Relaxed structures: Ga on InGaAs2(110)

The contact is strained to fit the semiconductor's face, in one or more orientations, and the learned potential PET-MAD chose the terminations. DFT then relaxed each cell, with the semiconductor's middle held.

A periodic cell with two interfaces (As39Ga66In19), relaxed in r2SCAN:
124
Lattice="4.1541 5.9201 0 -8.3083 5.9201 0 0.9211 -0.1069 39.4714" pbc="T T T"
Ga -4.154 5.92 1.038
Ga 0 5.92 1.038
Ga 4.154 5.92 1.038
As -6.231 7.283 1.038
As -2.077 7.283 1.038
As 2.077 7.283 1.038
In -2.077 2.96 3.116
In 2.077 2.96 3.116
As -4.154 4.557 3.116
As 0 4.557 3.116
In -2.077 8.88 3.116
As -4.154 10.477 3.116
Ga -4.154 5.92 5.193
Ga 0 5.92 5.193
Ga 4.154 5.92 5.193
As -6.231 7.283 5.193
As -2.077 7.283 5.193
As 2.077 7.283 5.193
As -4.154 10.471 7.245
In -2.075 2.949 7.288
In 2.073 2.955 7.275
As -4.16 4.542 7.254
As -0.001 4.561 7.271
In -2.084 8.859 7.293
Ga -4.166 5.884 9.332
Ga 4.16 5.919 9.3
Ga -0.001 5.921 9.351
As -6.227 7.277 9.351
As -2.094 7.259 9.379
As 2.083 7.284 9.38
As -4.14 10.451 11.335
In 2.053 3.004 11.397
As -4.177 4.498 11.389
As -0.007 4.593 11.443
In -2.054 2.947 11.488
In -2.094 8.807 11.505
Ga 4.211 5.887 13.377
Ga -4.206 5.768 13.508
As -6.221 7.319 13.464
Ga 0.068 5.883 13.576
As -2.1 7.129 13.575
As 2.138 7.272 13.595
Ga -3.542 10.485 15.425
Ga -4.608 4.36 15.549
Ga 1.414 2.401 15.616
In -2.018 2.974 15.717
Ga 0.236 4.59 15.71
Ga -2.043 8.328 15.689
Ga -5.887 6.259 16.774
Ga -4.428 8.358 16.812
Ga 2.588 4.71 17.282
Ga 0.13 7.618 17.32
Ga -0.105 0.86 17.367
Ga -2.435 6.996 17.938
Ga -3.877 5.016 17.953
Ga 0.133 5.126 18.339
Ga -1.282 3.027 18.533
Ga -6.645 5.42 19.032
Ga -3.524 9.165 19.071
Ga -3.69 3.229 19.738
Ga 2.27 3.56 19.686
Ga 0.649 1.732 19.889
Ga -1.529 7.727 20.265
Ga -4.6 5.611 20.646
Ga 1.127 5.74 20.67
Ga -1.757 1.896 20.967
Ga -4.19 7.992 21.246
Ga -7.172 5.734 21.623
Ga -1.119 5.799 21.975
Ga -2.854 4.013 22.132
Ga 3.161 4.466 22.076
Ga 0.128 2.144 22.689
Ga -1.867 8.25 22.822
Ga -5.198 4.815 23.056
Ga 0.824 4.478 23.218
Ga -4.378 8.269 23.838
Ga -2.679 2.403 24.125
Ga -3.061 5.96 24.108
Ga 2.764 6.099 24.227
Ga -7.032 6.356 24.314
Ga -0.389 6.43 24.508
Ga -2.38 9.709 24.991
Ga 2.246 2.281 25.792
Ga -0.678 2.71 26.036
Ga -2.751 4.289 26.001
Ga 1.082 4.619 25.952
Ga 3.768 4.537 26.087
Ga -0.557 8.524 26.077
As -5.414 6.982 27.867
As -1.126 1.335 28.035
Ga -3.164 5.756 27.981
Ga 0.937 5.853 28.108
As -1.107 7.231 28.068
Ga -3.382 11.561 28.125
In -5.349 8.636 29.991
In -1.134 2.944 30.118
As -3.219 4.532 30.143
As 0.991 4.46 30.146
In -1.117 8.824 30.144
As -3.291 10.271 30.199
As -1.151 1.288 32.174
Ga -7.414 5.8 32.212
Ga -3.232 5.842 32.228
Ga 0.949 5.817 32.216
As -5.334 7.165 32.172
As -1.133 7.182 32.194
In -1.156 2.853 34.279
As -3.233 4.451 34.279
As 0.921 4.451 34.279
In -5.31 8.773 34.279
In -1.156 8.773 34.279
As -3.233 10.371 34.279
Ga -7.387 5.813 36.356
Ga -3.233 5.813 36.356
Ga 0.921 5.813 36.356
As -5.31 7.176 36.356
As -1.156 7.176 36.356
As 2.998 7.176 36.356
In -1.156 2.853 38.433
As -3.233 4.451 38.433
As 0.921 4.451 38.433
In -5.31 8.773 38.433
In -1.156 8.773 38.433
As -3.233 10.371 38.433

A periodic cell with two interfaces (As39Ga81In18), relaxed in r2SCAN:
138
Lattice="0 5.9201 0 -12.4624 0 0 4.3471 2.9688 42.7061" pbc="T T T"
As -10.385 1.363 1.038
As -6.231 1.363 1.038
As -2.077 1.363 1.038
Ga -8.308 5.92 1.038
Ga -4.154 5.92 1.038
Ga 0 5.92 1.038
In -10.385 2.96 3.116
In -6.231 2.96 3.116
In -2.077 2.96 3.116
As -8.308 4.557 3.116
As -4.154 4.557 3.116
As 0 4.557 3.116
As -10.385 1.363 5.193
As -6.231 1.363 5.193
As -2.077 1.363 5.193
Ga -8.308 5.92 5.193
Ga -4.154 5.92 5.193
Ga 0 5.92 5.193
As -8.308 4.55 7.244
In -2.075 2.949 7.28
In -10.387 2.955 7.282
In -6.227 2.957 7.282
As -4.149 4.552 7.258
As -0.001 4.554 7.262
Ga -8.301 5.92 9.297
Ga -4.16 5.921 9.32
Ga 0.013 5.929 9.323
As -10.38 1.367 9.372
As -6.225 1.362 9.367
As -2.074 1.362 9.37
As -8.283 4.495 11.305
In -2.063 3.036 11.404
As -4.17 4.567 11.39
As 0.029 4.595 11.402
In -6.212 2.915 11.493
In -10.381 2.956 11.476
Ga -8.296 5.751 13.392
As -10.318 1.29 13.524
As -2.053 1.43 13.464
Ga -4.084 5.878 13.476
Ga 0.008 5.873 13.521
As -6.232 1.27 13.571
Ga -8.438 4.314 15.435
Ga -2.246 2.612 15.586
Ga -3.456 4.861 15.648
Ga -0.325 4.773 15.697
Ga -9.649 2.062 15.75
Ga -6.667 2.118 15.836
Ga -10.55 4.137 17.093
Ga -8.17 6.355 17.148
Ga -4.35 2.806 17.176
Ga -4.957 6.198 17.218
Ga -1.83 6.353 17.151
Ga 1.18 6.647 17.235
Ga -0.369 2.755 17.293
Ga -6.627 4.237 17.32
Ga -7.392 3.326 19.528
Ga 1.621 3.602 19.541
Ga -1.167 3.303 19.571
Ga -4.635 3.549 19.568
Ga 1.929 6.316 19.625
Ga -1.583 6.495 19.605
Ga -7.852 6.676 19.584
Ga -4.337 6.198 19.656
Ga -5.913 1.77 21.135
Ga 0.063 5.096 21.123
Ga 0.298 1.824 21.219
Ga -3.047 2.065 21.175
Ga -9.39 2.213 21.221
Ga -2.748 4.656 21.183
Ga -8.942 4.812 21.151
Ga -6.24 5.07 21.207
Ga -2.732 1.703 23.596
Ga -8.918 1.855 23.624
Ga -6.225 2.12 23.566
Ga -5.905 4.746 23.641
Ga 0.303 4.786 23.562
Ga -3.032 5.032 23.601
Ga -9.387 5.178 23.557
Ga 0.077 2.14 23.658
Ga -4.328 3.249 25.105
Ga 1.95 3.353 25.14
Ga -1.566 3.547 25.171
Ga -7.832 3.727 25.187
Ga -1.155 6.277 25.223
Ga -4.619 6.514 25.217
Ga 1.638 6.568 25.242
Ga -7.377 6.299 25.263
Ga -6.478 7.193 27.44
Ga 1.306 3.709 27.547
Ga -0.221 5.762 27.467
Ga -4.818 3.258 27.563
Ga -7.991 3.405 27.628
Ga -1.655 3.431 27.631
Ga -4.178 5.786 27.599
Ga 2.078 7.122 27.675
Ga -6.493 5.088 28.938
Ga -9.49 5.025 29.011
Ga -0.155 7.761 29.08
Ga -3.289 7.857 29.118
Ga -2.077 5.606 29.203
Ga -8.277 7.28 29.342
As -6.052 4.249 31.206
Ga -3.899 2.94 31.3
Ga 0.188 2.934 31.259
As 2.326 4.268 31.252
As -1.871 4.415 31.321
Ga -8.116 2.807 31.381
In -6.022 5.895 33.287
In 2.27 5.933 33.303
In -1.874 6.015 33.385
As -3.981 7.547 33.386
As 0.218 7.573 33.377
As -8.095 7.473 33.467
As -6.032 4.344 35.415
As -1.881 4.342 35.418
As 2.273 4.349 35.412
Ga -8.109 2.985 35.468
Ga -3.969 2.981 35.454
Ga 0.206 2.988 35.455
In -6.038 5.929 37.513
In -1.884 5.929 37.513
In 2.27 5.929 37.513
As -8.115 7.526 37.513
As -3.961 7.526 37.513
As 0.193 7.526 37.513
Ga -8.115 2.969 39.59
Ga -3.961 2.969 39.59
Ga 0.193 2.969 39.59
As -6.038 4.331 39.59
As -1.884 4.331 39.59
As 2.27 4.331 39.59
In -6.038 5.929 41.668
In -1.884 5.929 41.668
In 2.27 5.929 41.668
As -8.115 7.526 41.668
As -3.961 7.526 41.668
As 0.193 7.526 41.668

A periodic cell with two interfaces (As48Ga86In24), relaxed in r2SCAN:
158
Lattice="8.3083 0 0 0 11.8402 0 3.9954 -5.9963 37.376" pbc="T T T"
Ga 4.154 0 1.038
Ga 8.308 0 1.038
As 2.077 1.363 1.038
As 6.231 1.363 1.038
Ga 4.154 5.92 1.038
Ga 8.308 5.92 1.038
As 2.077 7.283 1.038
As 6.231 7.283 1.038
In 2.077 2.96 3.116
In 6.231 2.96 3.116
As 4.154 4.557 3.116
As 8.308 4.557 3.116
In 2.077 8.88 3.116
In 6.231 8.88 3.116
As 4.154 10.478 3.116
As 8.308 10.478 3.116
Ga 4.154 0 5.193
Ga 8.308 0 5.193
As 2.077 1.363 5.193
As 6.231 1.363 5.193
Ga 4.154 5.92 5.193
Ga 8.308 5.92 5.193
As 2.077 7.283 5.193
As 6.231 7.283 5.193
As 4.156 4.55 7.242
As 8.306 4.548 7.239
As 8.314 10.458 7.25
In 2.079 2.956 7.278
In 6.229 2.95 7.289
In 2.085 8.864 7.293
In 6.233 8.87 7.284
As 4.158 10.464 7.26
Ga 4.155 -0.008 9.325
Ga 8.306 -0.004 9.299
As 2.08 1.341 9.341
Ga 4.17 5.906 9.302
Ga 8.301 5.915 9.29
As 6.235 1.346 9.369
As 2.083 7.261 9.387
As 6.231 7.285 9.381
As 4.199 4.466 11.303
As 8.332 4.484 11.29
As 4.138 -1.341 11.421
As 8.3 -1.35 11.37
In 6.272 2.841 11.539
In 2.109 2.874 11.469
In 2.075 8.881 11.459
In 6.223 8.893 11.474
Ga 4.369 5.667 13.427
Ga 8.44 5.785 13.356
Ga 8.182 -0.144 13.545
Ga 4.032 -0.12 13.609
Ga 1.92 1.498 13.719
Ga 6.21 7.453 13.686
Ga 6.119 1.4 13.792
Ga 1.774 7.811 13.852
Ga 8.86 3.492 14.838
Ga 2.333 5.499 14.825
Ga 4.723 3.391 14.959
Ga 6.549 5.317 15.046
Ga 8.112 9.243 14.953
Ga 3.856 9.288 15.02
Ga 6.102 -0.867 15.212
Ga 1.906 -0.681 15.174
Ga 2.703 2.264 16.042
Ga 6.903 2.278 16.072
Ga 6.078 7.912 16.198
Ga 1.881 7.674 16.407
Ga 9.933 4.456 17.2
Ga 3.818 5.864 17.305
Ga 7.787 5.714 17.415
Ga 5.724 4.266 17.539
Ga 2.091 0.043 17.605
Ga 6.581 0.014 17.589
Ga 4.008 8.485 17.638
Ga 8.113 8.298 17.733
Ga 4.52 1.648 17.829
Ga 8.66 2.012 17.949
Ga 4.274 -0.985 18.564
Ga 8.429 -1.308 18.786
Ga 2.661 4.709 19.567
Ga 2.536 1.988 19.678
Ga 6.753 1.665 19.847
Ga 8.315 4.066 19.841
Ga 7.688 6.69 19.849
Ga 3.707 7.027 19.835
Ga 2.361 -2.177 19.934
Ga 4.829 3.415 19.958
Ga 6.158 -1.545 20.28
Ga 5.75 7.852 21.078
Ga 9.839 7.601 21.227
Ga 8.504 -1.148 21.456
Ga 3.855 -0.78 21.571
Ga 10.055 0.796 21.779
Ga 5.765 4.876 21.888
Ga 8.115 2.461 22.036
Ga 4.097 2.003 22.078
Ga 10.064 4.884 22.06
Ga 6.213 0.457 22.187
Ga 7.795 6.498 22.536
Ga 3.805 6.674 22.58
Ga 8.683 -2.974 23.255
Ga 5.975 -3.566 23.691
Ga 10.272 2.588 23.755
Ga 4.346 -1.52 23.936
Ga 6.051 2.684 23.879
Ga 3.935 4.289 23.866
Ga 8.132 4.304 23.932
Ga 2.662 -3.378 24.001
Ga 7.074 -1.182 23.951
As 10.172 1.255 25.829
Ga 4.015 -0.059 25.908
As 6.065 7.075 25.857
As 10.321 7.072 25.935
Ga 8.033 -0.055 25.958
As 6.02 1.444 25.997
Ga 4.026 5.621 26.034
Ga 8.183 5.747 25.991
In 6.054 -3.057 27.916
In 10.244 -3.039 27.944
As 8.14 -1.453 28.003
As 4 -1.416 28
In 10.221 2.818 27.975
In 6.105 2.944 28.122
As 8.201 4.489 28.102
As 3.98 4.422 28.153
As 6.071 -4.61 30.06
As 10.229 -4.592 30.081
Ga 3.999 -0.096 30.103
Ga 8.159 -0.109 30.102
As 6.088 1.256 30.115
As 10.226 1.264 30.09
Ga 3.985 5.875 30.14
Ga 8.163 5.879 30.137
In 6.072 -3.036 32.183
In 10.227 -3.036 32.183
As 3.995 -1.439 32.183
As 8.149 -1.439 32.183
In 6.072 2.884 32.183
In 10.227 2.884 32.183
As 3.995 4.481 32.183
As 8.149 4.481 32.183
As 6.072 -4.634 34.26
As 10.227 -4.634 34.26
Ga 3.995 -0.076 34.26
Ga 8.149 -0.076 34.26
As 6.072 1.287 34.26
As 10.227 1.287 34.26
Ga 3.995 5.844 34.26
Ga 8.149 5.844 34.26
In 6.072 -3.036 36.338
In 10.227 -3.036 36.338
As 3.995 -1.439 36.338
As 8.149 -1.439 36.338
In 6.072 2.884 36.338
In 10.227 2.884 36.338
As 3.995 4.481 36.338
As 8.149 4.481 36.338

A periodic cell with two interfaces (As36Ga72In18), relaxed in r2SCAN:
126
Lattice="-4.1541 5.9201 0 -8.3083 -5.9201 0 1.459 -0.7143 39.4703" pbc="T T T"
Ga -8.308 0 1.038
Ga -4.154 0 1.038
Ga 0 0 1.038
As -10.385 1.363 1.038
As -6.231 1.363 1.038
As -2.077 1.363 1.038
In -6.231 -2.96 3.116
As -8.308 -1.363 3.116
As -4.154 -1.363 3.116
In -6.231 2.96 3.116
In -2.077 2.96 3.116
As -4.154 4.557 3.116
As -6.231 -4.557 5.193
Ga -8.308 0 5.193
Ga -4.154 0 5.193
Ga 0 0 5.193
As -6.231 1.363 5.193
As -2.077 1.363 5.193
As -8.321 -1.391 7.224
As -4.145 -1.372 7.245
In -6.227 -2.971 7.299
In -6.23 2.938 7.292
In -2.096 2.936 7.3
As -4.166 4.559 7.26
Ga -8.331 -0.039 9.27
Ga -4.166 -0.024 9.308
Ga -0.007 0.015 9.316
As -6.232 -4.571 9.39
As -6.249 1.31 9.355
As -2.096 1.385 9.438
As -8.405 -1.499 11.24
As -4.169 -1.491 11.291
Ga -2.098 2.972 11.324
As -4.088 4.406 11.251
In -6.217 2.864 11.475
In -6.274 -3.073 11.578
Ga -4.269 -0.159 13.342
Ga -8.291 -0.064 13.262
Ga 0.01 -0.38 13.415
Ga -6.245 1.452 13.686
In -1.954 1.844 13.726
Ga -6.964 -4.191 13.919
Ga -2.132 -0.75 14.869
Ga -8.356 -2.297 15.031
Ga -10.22 -0.553 15.037
Ga -6.393 -0.667 15.18
Ga -4.282 -2.05 15.388
Ga -4.022 3.859 15.465
Ga -9.032 1.533 16.034
Ga -5.892 2.051 16.11
Ga -3.179 1.533 16.296
Ga -7.526 -4.145 16.741
Ga -0.972 0.021 17.127
Ga -4.875 -0.139 17.346
Ga -2.779 -1.892 17.546
Ga -8.55 -1.953 17.645
Ga -11.042 -1.128 17.647
Ga -7.438 0.354 17.845
Ga -5.615 -4.053 18.538
Ga -2.095 2.231 18.468
Ga -6.851 2.269 19.48
Ga -1.7 -0.392 19.636
Ga -4.136 3.595 19.71
Ga -4.329 -0.273 19.837
Ga -8.107 -1.116 20.15
Ga -10.439 -0.027 20.166
Ga -5.036 -2.66 20.547
Ga -9.365 -3.622 20.739
Ga -5.062 1.71 21.336
Ga -7.071 -3.564 21.783
Ga -6.256 -0.602 21.777
Ga 0.172 -0.308 21.879
Ga -2.595 0.301 22.052
Ga -7.364 2.43 22.139
Ga -3.037 2.95 22.199
Ga -9.031 0.465 22.487
Ga -7.737 -1.874 23.705
Ga -3.291 -1.462 23.76
Ga -10.273 -1.423 23.96
Ga -6.86 -4.644 24.205
Ga -5.584 -0.462 24.309
Ga -0.809 -0.144 24.316
Ga -2.62 1.883 24.533
Ga -7.061 1.826 24.631
Ga -4.765 1.706 25.821
Ga -1.927 -1.95 25.932
Ga -4.944 -4.029 25.976
Ga -8.792 -3.806 25.965
Ga -6.705 -2.26 26.05
Ga -3.378 4.04 26.052
Ga -2.627 -0.76 27.997
As -8.953 0.551 28.004
As -4.764 0.567 27.976
Ga -6.857 -0.815 28.079
Ga -11.09 -0.71 28.15
As -0.638 0.793 28.056
In -4.763 -3.69 30.06
As -2.683 -2.08 30.107
In -4.777 2.218 30.054
In -8.936 -3.587 30.155
As -6.823 -2.068 30.189
As -2.742 3.865 30.2
Ga -11.017 -0.683 32.236
Ga -6.834 -0.693 32.23
Ga -2.697 -0.73 32.192
As -8.921 0.661 32.179
As -4.761 0.66 32.177
As -0.636 0.666 32.189
In -8.926 -3.674 34.278
In -4.772 -3.674 34.278
As -6.849 -2.077 34.278
As -2.695 -2.077 34.278
In -4.772 2.246 34.278
As -2.695 3.843 34.278
Ga -11.003 -0.714 36.355
Ga -6.849 -0.714 36.355
Ga -2.695 -0.714 36.355
As -8.926 0.648 36.355
As -4.772 0.648 36.355
As -0.618 0.648 36.355
In -8.926 -3.674 38.432
In -4.772 -3.674 38.432
As -6.849 -2.077 38.432
As -2.695 -2.077 38.432
In -4.772 2.246 38.432
As -2.695 3.843 38.432
